Relaxed point defects in HgMo2Te4 (P-3m1)

Each is one defect in a periodic cell, named by the atoms that it adds and removes. Nearby atoms may have rearranged, and its site needn't be the most stable one. Unless it was free, the lattice is the bulk crystal's, which may come from another functional.

Mo in place of one Hg atom (Hg17Mo37Te72, charge +1, atomic moments summing to 1.1 μB), relaxed in r2SCAN+rVV10:
126
Lattice="10.6049 0 0 5.3024 9.1841 0 0 0 33.7405" pbc="T T T"
Mo 9.683 3.333 0.456
Hg 7.071 4.189 0.807
Hg 7.957 1.228 1.152
Hg 3.945 2.156 1.316
Hg 7.088 7.798 1.327
Hg 10.727 8.697 1.294
Hg 4.615 5.361 1.398
Hg 9.901 5.905 1.441
Hg 13.484 7.535 1.357
Hg 11.537 1.713 1.694
Te 5.362 0.916 4.524
Te 8.892 0.904 4.523
Te 3.579 3.977 4.518
Te 7.12 3.975 4.508
Te 10.649 3.968 4.509
Te 5.35 7.036 4.518
Te 8.885 7.028 4.532
Te 12.41 7.033 4.537
Te 1.835 0.903 4.559
Mo 3.598 1.938 6.321
Mo 7.119 1.929 6.313
Mo 10.646 1.935 6.315
Mo 5.346 4.993 6.309
Mo 8.885 4.98 6.314
Mo 12.407 4.979 6.315
Mo 7.109 8.034 6.323
Mo 14.186 8.047 6.319
Mo 10.642 8.059 6.32
Te 1.821 0.914 8.112
Te 5.359 0.918 8.122
Te 8.888 0.912 8.115
Te 3.583 3.98 8.115
Te 7.116 3.976 8.111
Te 10.65 3.97 8.123
Te 5.345 7.03 8.12
Te 8.884 7.027 8.119
Te 12.414 7.031 8.114
Te 3.558 1.974 11.553
Te 7.093 1.974 11.554
Te 10.627 1.973 11.553
Te 5.325 5.035 11.554
Te 8.86 5.034 11.553
Te 12.395 5.035 11.553
Te 7.093 8.096 11.553
Te 10.628 8.096 11.553
Te 14.162 8.096 11.553
Mo 1.793 0.958 13.346
Mo 5.328 0.958 13.346
Mo 8.863 0.958 13.347
Mo 3.56 4.019 13.346
Mo 7.095 4.019 13.347
Mo 10.63 4.019 13.346
Mo 5.328 7.081 13.346
Mo 8.863 7.081 13.346
Mo 12.398 7.081 13.346
Te 3.555 1.975 15.141
Te 7.09 1.975 15.142
Te 10.625 1.975 15.141
Te 5.322 5.036 15.142
Te 8.858 5.037 15.142
Te 12.392 5.036 15.142
Te 7.09 8.098 15.141
Te 10.625 8.098 15.141
Te 14.16 8.098 15.142
Te 1.757 1.013 18.564
Te 5.293 1.013 18.564
Te 8.828 1.013 18.564
Te 3.525 4.075 18.564
Te 7.06 4.075 18.565
Te 10.595 4.075 18.564
Te 5.293 7.135 18.564
Te 8.827 7.136 18.564
Te 12.362 7.135 18.564
Mo 3.52 2.031 20.358
Mo 7.055 2.031 20.359
Mo 10.59 2.031 20.359
Mo 5.288 5.092 20.359
Mo 8.823 5.093 20.36
Mo 12.357 5.092 20.359
Mo 7.055 8.153 20.359
Mo 10.59 8.154 20.359
Mo 14.125 8.153 20.358
Te 5.29 1.015 22.149
Te 8.826 1.014 22.15
Te 5.29 7.138 22.15
Te 1.756 1.016 22.15
Te 3.523 4.076 22.15
Te 7.058 4.077 22.151
Te 10.593 4.077 22.151
Te 8.826 7.138 22.151
Te 12.361 7.139 22.151
Te 3.495 2.095 25.601
Te 7.032 2.08 25.579
Te 10.564 2.087 25.585
Te 5.257 5.151 25.589
Te 8.802 5.161 25.605
Te 12.337 5.157 25.583
Te 7.022 8.221 25.575
Te 10.571 8.226 25.593
Te 14.099 8.213 25.605
Mo 1.723 1.067 27.387
Mo 5.28 1.089 27.398
Mo 8.8 1.086 27.395
Mo 3.49 4.148 27.395
Mo 7.019 4.106 27.375
Mo 10.601 4.127 27.386
Mo 5.28 7.2 27.394
Mo 8.793 7.246 27.386
Mo 12.329 7.19 27.397
Te 8.789 5.166 29.094
Te 3.483 2.098 29.19
Te 7.04 2.092 29.204
Te 10.572 2.089 29.189
Te 5.274 5.145 29.167
Te 12.328 5.154 29.207
Te 7.024 8.231 29.196
Te 10.565 8.236 29.187
Te 14.097 8.216 29.19
Hg 9.041 4.43 31.873
Hg 4.056 4.722 32.175
Hg 12.067 7.255 32.25
Hg 5.305 1.606 32.274
Hg 5.416 7.461 32.376
Hg 8.836 7.629 32.363
Hg 9.979 1.124 32.476
Hg 12.142 4.207 33.383

Mo in place of one Te atom (Hg18Mo37Te71, charge +2), loosely relaxed in r2SCAN+rVV10:
126
Lattice="10.6049 0 0 5.3024 9.1841 0 0 0 33.7405" pbc="T T T"
Hg 3.478 2.04 1.264
Hg 7.106 2.005 1.298
Hg 10.58 2.042 1.299
Hg 8.882 5.095 1.309
Hg 12.337 5.08 1.265
Hg 7.083 8.243 1.303
Hg 10.58 8.159 1.341
Hg 14.102 8.247 1.286
Hg 5.341 5.147 1.362
Te 1.758 1.018 4.439
Te 5.295 1.017 4.437
Te 8.833 1.018 4.442
Te 3.525 4.077 4.437
Te 7.064 4.076 4.438
Te 10.597 4.075 4.439
Te 5.294 7.142 4.437
Te 8.828 7.138 4.44
Te 12.366 7.139 4.438
Mo 3.522 2.031 6.232
Mo 7.056 2.031 6.233
Mo 10.592 2.032 6.236
Mo 5.289 5.093 6.229
Mo 8.825 5.092 6.234
Mo 12.359 5.093 6.232
Mo 7.056 8.155 6.234
Mo 10.592 8.155 6.231
Mo 14.127 8.154 6.233
Te 1.76 1.015 8.033
Te 5.294 1.015 8.032
Te 8.828 1.015 8.033
Te 3.527 4.077 8.03
Te 7.06 4.077 8.031
Te 10.597 4.078 8.033
Te 5.294 7.137 8.031
Te 8.83 7.138 8.031
Te 12.364 7.139 8.032
Te 3.532 2.038 11.507
Te 7.067 2.038 11.507
Te 10.602 2.037 11.507
Te 5.299 5.099 11.507
Te 8.834 5.099 11.507
Te 12.369 5.099 11.507
Te 7.067 8.16 11.507
Te 10.602 8.16 11.507
Te 14.137 8.16 11.507
Mo 1.769 1.022 13.302
Mo 5.304 1.022 13.302
Mo 8.839 1.022 13.302
Mo 3.537 4.083 13.302
Mo 7.072 4.083 13.302
Mo 10.607 4.083 13.302
Mo 5.304 7.145 13.302
Mo 8.839 7.145 13.302
Mo 12.374 7.144 13.302
Te 3.532 2.038 15.099
Te 7.067 2.038 15.099
Te 10.602 2.038 15.099
Te 5.3 5.099 15.099
Te 8.835 5.1 15.099
Te 12.37 5.099 15.099
Te 7.067 8.16 15.099
Te 10.602 8.161 15.098
Te 14.137 8.16 15.099
Te 1.768 1.021 18.644
Te 5.303 1.02 18.645
Te 8.837 1.021 18.644
Te 3.537 4.084 18.643
Te 7.069 4.084 18.644
Te 10.605 4.083 18.644
Te 5.302 7.143 18.645
Te 8.84 7.146 18.644
Te 12.371 7.145 18.645
Mo 3.532 2.04 20.444
Mo 7.064 2.039 20.445
Mo 10.6 2.037 20.445
Mo 5.298 5.099 20.449
Mo 8.832 5.101 20.444
Mo 12.37 5.1 20.444
Mo 7.067 8.158 20.444
Mo 14.135 8.158 20.445
Mo 10.601 8.161 20.45
Te 1.772 1.02 22.233
Te 5.304 1.025 22.242
Te 8.834 1.02 22.236
Te 3.532 4.082 22.241
Te 7.073 4.083 22.24
Te 10.606 4.087 22.233
Te 5.303 7.146 22.24
Te 8.837 7.144 22.24
Te 12.375 7.143 22.242
Te 10.617 2.039 25.566
Te 5.304 5.093 25.691
Te 10.615 8.163 25.742
Te 3.528 2.044 25.78
Te 7.08 2.061 25.771
Te 8.85 5.095 25.788
Te 12.366 5.079 25.797
Te 14.161 8.144 25.767
Te 7.074 8.151 25.775
Mo 5.317 0.993 27.548
Mo 9.004 1.1 27.549
Mo 7.031 4.13 27.549
Mo 5.32 7.073 27.545
Mo 1.612 1.101 27.581
Mo 10.603 3.874 27.613
Mo 3.592 4.108 27.553
Mo 8.883 7.165 27.565
Mo 12.361 7.165 27.555
Te 3.505 2.049 29.333
Mo 10.582 1.98 29.255
Te 7.127 2.064 29.319
Te 12.371 5.06 29.343
Te 7.034 8.186 29.349
Te 14.197 8.188 29.329
Te 5.301 5.093 29.408
Te 8.846 5.061 29.357
Te 10.621 8.17 29.392
Hg 1.635 1.114 32.219
Hg 9.047 1.138 32.176
Hg 10.622 3.944 32.254
Hg 5.313 1.003 32.425
Hg 3.582 4.09 32.437
Hg 8.839 7.144 32.428
Hg 12.375 7.149 32.42
Hg 7.066 4.073 32.45
Hg 5.306 7.115 32.456

Mo in place of one Te atom (Hg18Mo37Te71, charge -2), relaxed in r2SCAN+rVV10:
126
Lattice="10.6049 0 0 5.3024 9.1841 0 0 0 33.7405" pbc="T T T"
Hg 3.256 2.095 1.247
Hg 7.123 8.359 1.204
Hg 6.832 1.992 1.321
Hg 10.398 1.989 1.309
Hg 12.245 4.975 1.274
Hg 8.906 5.055 1.295
Hg 14.071 8.084 1.326
Hg 10.683 8.17 1.344
Hg 5.41 5.199 1.369
Te 1.715 1.002 4.426
Te 5.244 0.997 4.43
Te 8.78 0.993 4.428
Te 3.495 4.064 4.423
Te 7.028 4.054 4.426
Te 10.56 4.053 4.433
Te 5.26 7.131 4.426
Te 8.786 7.117 4.421
Te 12.325 7.114 4.43
Mo 3.477 2.016 6.229
Mo 7.011 2.013 6.228
Mo 10.552 2.009 6.231
Mo 5.26 5.08 6.223
Mo 8.786 5.07 6.228
Mo 12.323 5.073 6.23
Mo 7.018 8.146 6.228
Mo 10.551 8.132 6.224
Mo 14.085 8.133 6.228
Te 1.718 0.999 8.028
Te 5.249 0.993 8.024
Te 8.783 0.993 8.026
Te 3.495 4.063 8.024
Te 7.02 4.056 8.025
Te 10.558 4.055 8.025
Te 5.257 7.119 8.024
Te 8.788 7.117 8.022
Te 12.322 7.118 8.026
Te 3.534 2.041 11.519
Te 7.066 2.039 11.52
Te 10.603 2.041 11.521
Te 5.301 5.101 11.521
Te 8.835 5.102 11.521
Te 12.371 5.102 11.518
Te 7.068 8.163 11.52
Te 10.603 8.163 11.52
Te 14.136 8.162 11.52
Mo 1.769 1.022 13.32
Mo 5.304 1.022 13.32
Mo 8.838 1.023 13.319
Mo 3.536 4.084 13.32
Mo 7.071 4.082 13.321
Mo 10.608 4.084 13.32
Mo 5.306 7.145 13.321
Mo 8.838 7.146 13.321
Mo 12.372 7.143 13.32
Te 3.533 2.04 15.12
Te 7.068 2.039 15.12
Te 10.602 2.04 15.118
Te 5.3 5.1 15.12
Te 8.836 5.101 15.119
Te 12.371 5.101 15.121
Te 7.068 8.163 15.121
Te 10.603 8.163 15.121
Te 14.136 8.163 15.119
Te 1.772 1.022 18.646
Te 5.308 1.022 18.646
Te 8.844 1.022 18.649
Te 3.538 4.08 18.646
Te 7.075 4.081 18.646
Te 10.61 4.082 18.647
Te 5.306 7.144 18.645
Te 12.379 7.144 18.646
Te 8.842 7.142 18.651
Mo 3.537 2.035 20.444
Mo 7.071 2.038 20.443
Mo 10.608 2.04 20.445
Mo 5.304 5.098 20.439
Mo 8.838 5.092 20.446
Mo 12.373 5.102 20.444
Mo 7.066 8.161 20.444
Mo 10.613 8.164 20.441
Mo 14.142 8.16 20.443
Te 1.773 1.022 22.248
Te 5.312 1.02 22.248
Te 3.542 4.082 22.242
Te 7.069 4.079 22.244
Te 10.614 4.081 22.249
Te 5.303 7.14 22.243
Te 8.849 7.148 22.234
Te 12.381 7.147 22.248
Te 8.846 1.022 22.252
Te 8.807 5.164 25.609
Te 7.127 8.077 25.616
Te 3.63 2.061 25.761
Te 7.19 2.051 25.812
Te 10.766 2.115 25.834
Te 5.338 5.101 25.792
Te 12.464 5.141 25.763
Te 10.704 8.196 25.79
Te 14.228 8.241 25.809
Mo 1.93 0.807 27.482
Mo 10.518 4.309 27.473
Mo 8.872 7.135 27.502
Mo 5.373 1.061 27.573
Mo 9.025 1.114 27.617
Mo 3.593 4.09 27.619
Mo 7.168 4.147 27.556
Mo 5.418 7.167 27.558
Mo 12.472 7.161 27.572
Mo 11.305 2.429 28.782
Te 10.664 8.173 29.32
Te 3.545 2.04 29.423
Te 7.22 2.091 29.368
Te 5.376 5.122 29.35
Te 8.869 5.14 29.389
Te 12.402 5.082 29.421
Te 7.146 8.126 29.386
Te 14.284 8.248 29.372
Hg 1.318 1.092 32.037
Hg 10.506 3.848 32.171
Hg 8.616 0.94 32.411
Hg 5.03 0.955 32.429
Hg 3.658 4.142 32.419
Hg 12.343 7.035 32.411
Hg 7.056 4.021 32.464
Hg 5.318 7.132 32.454
Hg 8.899 7.075 32.461

Mo in place of one Te atom (Hg18Mo37Te71, charge +1, atomic moments summing to 0.8 μB), loosely relaxed in r2SCAN+rVV10:
126
Lattice="10.6049 0 0 5.3024 9.1841 0 0 0 33.7405" pbc="T T T"
Hg 3.464 2.042 1.28
Hg 7.112 1.997 1.297
Hg 10.572 2.04 1.293
Hg 8.891 5.104 1.318
Hg 12.337 5.078 1.285
Hg 7.095 8.248 1.307
Hg 10.573 8.157 1.331
Hg 14.085 8.261 1.281
Hg 5.379 5.176 1.356
Te 1.75 1.016 4.422
Te 5.288 1.014 4.417
Te 8.827 1.015 4.425
Te 3.52 4.075 4.416
Te 7.059 4.073 4.418
Te 10.591 4.071 4.422
Te 5.287 7.142 4.418
Te 8.82 7.136 4.422
Te 12.359 7.137 4.418
Mo 3.516 2.029 6.212
Mo 7.049 2.028 6.214
Mo 10.586 2.03 6.22
Mo 5.283 5.091 6.209
Mo 8.818 5.089 6.215
Mo 12.353 5.09 6.213
Mo 7.049 8.153 6.215
Mo 10.585 8.152 6.213
Mo 14.119 8.151 6.215
Te 1.754 1.012 8.015
Te 5.286 1.011 8.013
Te 8.819 1.012 8.015
Te 3.52 4.074 8.01
Te 7.052 4.074 8.012
Te 10.59 4.076 8.015
Te 5.286 7.133 8.013
Te 8.821 7.135 8.013
Te 12.355 7.134 8.013
Te 3.533 2.039 11.509
Te 7.068 2.038 11.509
Te 10.603 2.038 11.509
Te 5.3 5.099 11.509
Te 8.835 5.1 11.509
Te 12.37 5.099 11.509
Te 7.068 8.161 11.509
Te 10.603 8.161 11.509
Te 14.138 8.161 11.509
Mo 1.77 1.022 13.306
Mo 5.305 1.023 13.306
Mo 8.84 1.022 13.306
Mo 3.537 4.084 13.307
Mo 7.072 4.084 13.306
Mo 10.607 4.084 13.306
Mo 5.305 7.145 13.306
Mo 8.84 7.145 13.306
Mo 12.375 7.145 13.306
Te 3.533 2.038 15.104
Te 7.068 2.038 15.103
Te 10.603 2.039 15.103
Te 5.301 5.1 15.103
Te 8.835 5.1 15.103
Te 12.37 5.1 15.103
Te 7.068 8.161 15.103
Te 10.603 8.161 15.103
Te 14.138 8.161 15.103
Te 1.768 1.021 18.652
Te 5.303 1.02 18.652
Te 8.838 1.021 18.652
Te 3.537 4.083 18.651
Te 7.07 4.083 18.651
Te 10.606 4.082 18.652
Te 5.303 7.143 18.652
Te 8.84 7.145 18.651
Te 12.372 7.144 18.652
Mo 3.532 2.038 20.45
Mo 7.065 2.038 20.451
Mo 10.6 2.036 20.454
Mo 5.299 5.098 20.454
Mo 8.832 5.1 20.45
Mo 12.37 5.099 20.45
Mo 7.067 8.158 20.451
Mo 10.601 8.16 20.456
Mo 14.136 8.158 20.451
Te 1.772 1.018 22.243
Te 5.303 1.023 22.25
Te 8.834 1.018 22.244
Te 3.533 4.081 22.248
Te 7.073 4.082 22.247
Te 10.606 4.087 22.242
Te 5.304 7.145 22.247
Te 8.837 7.143 22.249
Te 12.375 7.142 22.25
Te 10.617 2.041 25.573
Te 5.308 5.091 25.698
Te 3.533 2.043 25.791
Te 7.078 2.057 25.783
Te 8.849 5.096 25.786
Te 12.374 5.083 25.798
Te 14.162 8.143 25.782
Te 7.076 8.153 25.786
Te 10.613 8.159 25.755
Mo 9.024 1.11 27.548
Mo 5.318 0.995 27.553
Mo 1.613 1.097 27.569
Mo 10.601 3.9 27.583
Mo 3.594 4.107 27.562
Mo 7.027 4.128 27.559
Mo 5.321 7.058 27.559
Mo 8.883 7.159 27.576
Mo 12.363 7.158 27.56
Te 3.497 2.047 29.334
Mo 10.594 1.996 29.296
Te 7.141 2.063 29.317
Te 12.366 5.051 29.345
Te 7.031 8.191 29.349
Te 14.205 8.192 29.323
Te 8.856 5.047 29.36
Te 5.304 5.088 29.418
Te 10.624 8.17 29.392
Hg 1.686 1.108 32.243
Hg 9.078 1.156 32.169
Hg 10.641 3.995 32.28
Hg 5.292 1.002 32.43
Hg 8.829 7.136 32.415
Hg 12.36 7.129 32.422
Hg 3.593 4.096 32.459
Hg 7.075 4.061 32.457
Hg 5.299 7.133 32.455

Mo in place of one Te atom (Hg18Mo37Te71, charge -1, atomic moments summing to 0.8 μB), relaxed in r2SCAN+rVV10:
126
Lattice="10.6049 0 0 5.3024 9.1841 0 0 0 33.7405" pbc="T T T"
Hg 10.474 1.927 1.192
Hg 3.2 2.098 1.244
Hg 7.155 8.258 1.247
Hg 10.787 8.302 1.334
Hg 7.174 2.297 1.418
Hg 12.354 5.146 1.44
Hg 5.321 5.218 1.362
Hg 8.752 5.225 1.402
Hg 14.17 8.065 1.435
Te 1.727 1.024 4.479
Te 5.258 1.031 4.466
Te 8.801 1.016 4.478
Te 3.502 4.08 4.477
Te 7.03 4.089 4.493
Te 10.565 4.075 4.473
Te 5.272 7.149 4.486
Te 12.337 7.146 4.487
Te 8.806 7.15 4.474
Mo 3.494 2.039 6.279
Mo 7.027 2.033 6.275
Mo 10.559 2.037 6.281
Mo 5.257 5.104 6.285
Mo 8.803 5.104 6.277
Mo 12.329 5.092 6.276
Mo 7.035 8.16 6.281
Mo 10.561 8.17 6.275
Mo 14.104 8.162 6.284
Te 1.73 1.022 8.073
Te 5.265 1.024 8.074
Te 8.798 1.02 8.076
Te 3.495 4.082 8.075
Te 7.036 4.082 8.07
Te 10.567 4.082 8.073
Te 5.27 7.146 8.079
Te 8.808 7.145 8.073
Te 12.333 7.142 8.069
Te 3.534 2.026 11.538
Te 7.069 2.027 11.538
Te 10.604 2.027 11.537
Te 5.301 5.088 11.538
Te 8.837 5.088 11.538
Te 12.371 5.088 11.538
Te 7.069 8.149 11.538
Te 10.604 8.15 11.538
Te 14.138 8.15 11.537
Mo 1.771 1.01 13.334
Mo 5.306 1.01 13.335
Mo 8.841 1.01 13.334
Mo 3.539 4.072 13.334
Mo 7.074 4.072 13.334
Mo 10.609 4.071 13.334
Mo 5.306 7.133 13.334
Mo 8.842 7.133 13.334
Mo 12.376 7.133 13.334
Te 3.535 2.026 15.132
Te 7.07 2.026 15.132
Te 10.605 2.026 15.132
Te 5.302 5.088 15.132
Te 8.838 5.088 15.132
Te 12.372 5.088 15.132
Te 7.069 8.149 15.132
Te 10.605 8.149 15.132
Te 14.14 8.149 15.132
Te 1.804 0.992 18.63
Te 5.341 0.995 18.626
Te 8.877 0.995 18.63
Te 3.567 4.052 18.629
Te 7.107 4.053 18.627
Te 10.641 4.056 18.63
Te 5.338 7.119 18.628
Te 8.872 7.115 18.632
Te 12.412 7.117 18.628
Mo 3.569 2.005 20.423
Mo 7.102 2.009 20.422
Mo 10.64 2.011 20.423
Mo 5.333 5.07 20.415
Mo 8.868 5.066 20.425
Mo 12.403 5.075 20.424
Mo 7.098 8.133 20.425
Mo 10.643 8.136 20.417
Mo 14.172 8.134 20.423
Te 1.803 0.995 22.228
Te 5.343 0.99 22.227
Te 8.88 0.998 22.229
Te 3.574 4.055 22.218
Te 7.097 4.051 22.221
Te 10.643 4.053 22.228
Te 5.332 7.11 22.221
Te 8.882 7.12 22.214
Te 12.408 7.122 22.227
Te 8.777 5.109 25.557
Te 7.104 8.017 25.556
Te 3.643 2.031 25.694
Te 12.465 5.096 25.704
Te 14.196 8.187 25.746
Te 7.168 1.988 25.754
Te 10.758 2.069 25.841
Te 5.335 5.061 25.781
Te 10.649 8.129 25.794
Mo 1.983 0.732 27.404
Mo 10.5 4.315 27.416
Mo 5.353 1.05 27.539
Mo 7.191 4.064 27.518
Mo 8.774 7.042 27.483
Mo 12.475 7.084 27.533
Mo 5.395 7.174 27.516
Mo 8.972 1.034 27.558
Mo 3.569 4.03 27.58
Mo 11.35 2.397 28.673
Te 10.625 8.11 29.246
Te 7.202 2.026 29.337
Te 5.371 5.086 29.279
Te 14.241 8.183 29.327
Te 3.531 1.983 29.384
Te 12.377 5.027 29.365
Te 8.852 5.071 29.374
Te 7.111 8.113 29.366
Hg 10.425 1.717 31.203
Hg 6.994 4.027 32.384
Hg 3.678 4.078 32.384
Hg 12.766 6.891 32.382
Hg 5.487 7.16 32.396
Hg 9.061 7.287 32.43
Hg 5.051 1.152 32.492
Hg 8.095 0.662 32.597
Hg 10.59 4.429 32.612

Te in place of one Mo atom (Hg18Mo35Te73, charge +2), relaxed in r2SCAN+rVV10:
126
Lattice="10.6049 0 0 5.3024 9.1841 0 0 0 33.7405" pbc="T T T"
Hg 3.538 2.066 1.299
Hg 7.139 2.109 1.3
Hg 7.066 8.122 1.319
Hg 10.592 8.165 1.273
Hg 14.201 8.192 1.314
Hg 10.629 2.079 1.373
Hg 5.256 5.088 1.358
Hg 8.862 5.146 1.37
Hg 12.364 5.117 1.357
Te 2.007 0.949 4.31
Te 5.309 0.994 4.331
Te 8.595 1.004 4.36
Te 10.563 4.262 4.382
Te 8.84 7.175 4.439
Te 12.36 7.21 4.369
Te 3.458 4.055 4.476
Te 7.027 4.09 4.463
Te 5.282 7.144 4.473
Mo 12.322 5.261 6.206
Te 10.635 1.331 6.323
Mo 3.7 1.947 6.254
Mo 6.865 2.022 6.262
Mo 5.252 5.076 6.252
Mo 8.759 5.188 6.252
Mo 14.058 8.123 6.27
Mo 7.088 8.165 6.272
Mo 10.636 8.208 6.253
Te 10.54 4.143 7.927
Te 3.434 4.061 7.992
Te 7.031 4.094 8.045
Te 5.276 7.127 8.057
Te 12.343 7.149 8.117
Te 8.842 7.156 8.067
Te 2.043 0.931 8.233
Te 5.312 0.985 8.183
Te 8.564 0.953 8.218
Te 3.537 2.036 11.533
Te 7.071 2.035 11.535
Te 10.605 2.034 11.521
Te 5.299 5.094 11.521
Te 8.844 5.091 11.514
Te 12.364 5.091 11.516
Te 7.069 8.149 11.529
Te 10.605 8.153 11.53
Te 14.143 8.152 11.528
Mo 1.772 1.015 13.316
Mo 5.309 1.016 13.319
Mo 8.845 1.014 13.318
Mo 3.535 4.083 13.315
Mo 7.075 4.084 13.314
Mo 10.609 4.078 13.317
Mo 5.306 7.136 13.318
Mo 8.844 7.132 13.316
Mo 12.377 7.134 13.316
Te 3.535 2.036 15.115
Te 7.073 2.037 15.115
Te 10.607 2.031 15.117
Te 5.301 5.094 15.117
Te 8.839 5.093 15.118
Te 12.37 5.094 15.118
Te 7.072 8.153 15.115
Te 10.607 8.153 15.117
Te 14.139 8.154 15.117
Te 1.77 1.02 18.656
Te 5.305 1.02 18.656
Te 8.84 1.02 18.656
Te 3.537 4.081 18.656
Te 7.073 4.081 18.656
Te 10.608 4.081 18.656
Te 5.305 7.143 18.656
Te 8.84 7.142 18.656
Te 12.375 7.142 18.656
Mo 3.534 2.036 20.455
Mo 7.069 2.036 20.455
Mo 10.604 2.036 20.455
Mo 5.301 5.098 20.455
Mo 8.836 5.098 20.455
Mo 12.371 5.098 20.455
Mo 7.069 8.159 20.455
Mo 10.604 8.159 20.455
Mo 14.139 8.159 20.455
Te 1.772 1.021 22.242
Te 5.307 1.021 22.243
Te 8.842 1.021 22.242
Te 3.539 4.083 22.242
Te 7.074 4.083 22.243
Te 10.609 4.083 22.243
Te 5.307 7.144 22.242
Te 8.841 7.144 22.242
Te 12.377 7.144 22.243
Te 3.544 2.045 25.673
Te 7.079 2.045 25.673
Te 10.613 2.045 25.674
Te 5.311 5.106 25.673
Te 8.847 5.107 25.673
Te 12.382 5.106 25.673
Te 7.079 8.168 25.674
Te 10.614 8.168 25.673
Te 14.149 8.168 25.674
Mo 1.782 1.03 27.464
Mo 5.317 1.031 27.463
Mo 8.851 1.03 27.465
Mo 3.549 4.09 27.464
Mo 7.085 4.091 27.463
Mo 10.62 4.091 27.463
Mo 5.317 7.152 27.463
Mo 8.852 7.152 27.463
Mo 12.387 7.152 27.463
Te 3.545 2.045 29.264
Te 7.078 2.046 29.265
Te 10.614 2.046 29.264
Te 5.312 5.106 29.262
Te 8.847 5.106 29.262
Te 12.382 5.107 29.263
Te 7.079 8.167 29.263
Te 10.615 8.169 29.262
Te 14.15 8.167 29.264
Hg 1.778 0.99 32.386
Hg 5.338 1.018 32.407
Hg 8.87 1.011 32.378
Hg 3.531 4.07 32.382
Hg 7.108 4.106 32.412
Hg 10.629 4.079 32.402
Hg 5.317 7.1 32.389
Hg 8.841 7.119 32.369
Hg 12.392 7.124 32.394

Te in place of one Mo atom (Hg18Mo35Te73, charge -2), relaxed in r2SCAN+rVV10:
126
Lattice="10.6049 0 0 5.3024 9.1841 0 0 0 33.7405" pbc="T T T"
Hg 3.55 2.068 1.325
Hg 7.075 2.073 1.341
Hg 10.621 8.189 1.341
Hg 10.613 2.055 1.373
Hg 5.297 5.108 1.382
Hg 8.877 5.116 1.421
Hg 12.351 5.101 1.397
Hg 7.083 8.158 1.362
Hg 14.15 8.167 1.354
Te 2 0.957 4.288
Te 8.613 0.963 4.282
Te 5.317 0.989 4.366
Te 10.579 4.161 4.441
Te 12.353 7.151 4.41
Te 3.489 4.067 4.487
Te 7.051 4.09 4.481
Te 8.845 7.138 4.467
Te 5.296 7.159 4.472
Mo 3.678 1.976 6.247
Mo 6.919 2.021 6.245
Mo 5.262 5.104 6.248
Mo 12.348 5.205 6.247
Mo 14.059 8.139 6.247
Te 10.62 1.418 6.274
Mo 8.811 5.152 6.254
Mo 7.113 8.186 6.252
Mo 10.621 8.182 6.253
Te 3.486 4.066 8.01
Te 7.046 4.086 8.021
Te 10.581 4.154 8.043
Te 8.844 7.135 8.046
Te 5.29 7.155 8.028
Te 5.318 0.989 8.133
Te 12.354 7.144 8.091
Te 2.019 0.953 8.201
Te 8.592 0.95 8.205
Te 3.541 2.044 11.52
Te 7.072 2.046 11.521
Te 10.607 2.038 11.509
Te 5.303 5.104 11.503
Te 8.836 5.099 11.502
Te 12.373 5.1 11.504
Te 7.069 8.153 11.517
Te 10.608 8.16 11.512
Te 14.145 8.158 11.516
Mo 1.776 1.02 13.311
Mo 5.308 1.022 13.314
Mo 8.846 1.021 13.314
Mo 3.542 4.089 13.316
Mo 7.071 4.092 13.318
Mo 10.607 4.087 13.306
Mo 5.307 7.14 13.319
Mo 8.845 7.14 13.313
Mo 12.378 7.143 13.313
Te 3.537 2.039 15.106
Te 7.073 2.039 15.106
Te 10.609 2.04 15.103
Te 5.302 5.1 15.115
Te 8.841 5.099 15.107
Te 12.37 5.098 15.104
Te 7.074 8.16 15.106
Te 10.607 8.16 15.106
Te 14.139 8.161 15.108
Te 1.766 1.02 18.623
Te 5.303 1.021 18.622
Te 8.837 1.021 18.622
Te 3.535 4.082 18.623
Te 7.07 4.082 18.622
Te 10.604 4.082 18.622
Te 5.302 7.144 18.622
Te 8.837 7.143 18.622
Te 12.372 7.144 18.623
Mo 3.531 2.037 20.421
Mo 7.065 2.038 20.422
Mo 10.6 2.038 20.422
Mo 5.298 5.1 20.421
Mo 8.834 5.099 20.422
Mo 12.367 5.099 20.421
Mo 7.065 8.16 20.422
Mo 10.6 8.161 20.421
Mo 14.136 8.16 20.422
Te 1.767 1.02 22.219
Te 5.302 1.021 22.219
Te 8.837 1.021 22.219
Te 3.535 4.082 22.218
Te 7.07 4.083 22.219
Te 10.604 4.082 22.22
Te 5.302 7.143 22.22
Te 8.837 7.143 22.219
Te 12.372 7.144 22.218
Te 3.542 2.046 25.687
Te 7.076 2.045 25.686
Te 10.612 2.045 25.687
Te 5.309 5.106 25.687
Te 8.844 5.107 25.687
Te 12.379 5.106 25.687
Te 7.076 8.167 25.687
Te 10.612 8.168 25.687
Te 14.146 8.168 25.686
Mo 1.779 1.028 27.482
Mo 5.314 1.028 27.483
Mo 8.849 1.029 27.481
Mo 3.546 4.09 27.483
Mo 7.082 4.089 27.482
Mo 10.615 4.09 27.482
Mo 5.313 7.152 27.481
Mo 8.849 7.152 27.482
Mo 12.384 7.151 27.482
Te 3.541 2.045 29.283
Te 7.076 2.045 29.284
Te 10.611 2.045 29.284
Te 5.309 5.106 29.285
Te 8.844 5.106 29.284
Te 12.378 5.106 29.283
Te 7.075 8.167 29.284
Te 10.611 8.167 29.283
Te 14.146 8.168 29.284
Hg 1.765 0.999 32.418
Hg 5.308 1.012 32.385
Hg 8.842 1.008 32.416
Hg 3.526 4.075 32.436
Hg 7.07 4.082 32.442
Hg 10.601 4.066 32.426
Hg 5.298 7.122 32.42
Hg 8.837 7.115 32.443
Hg 12.372 7.117 32.426
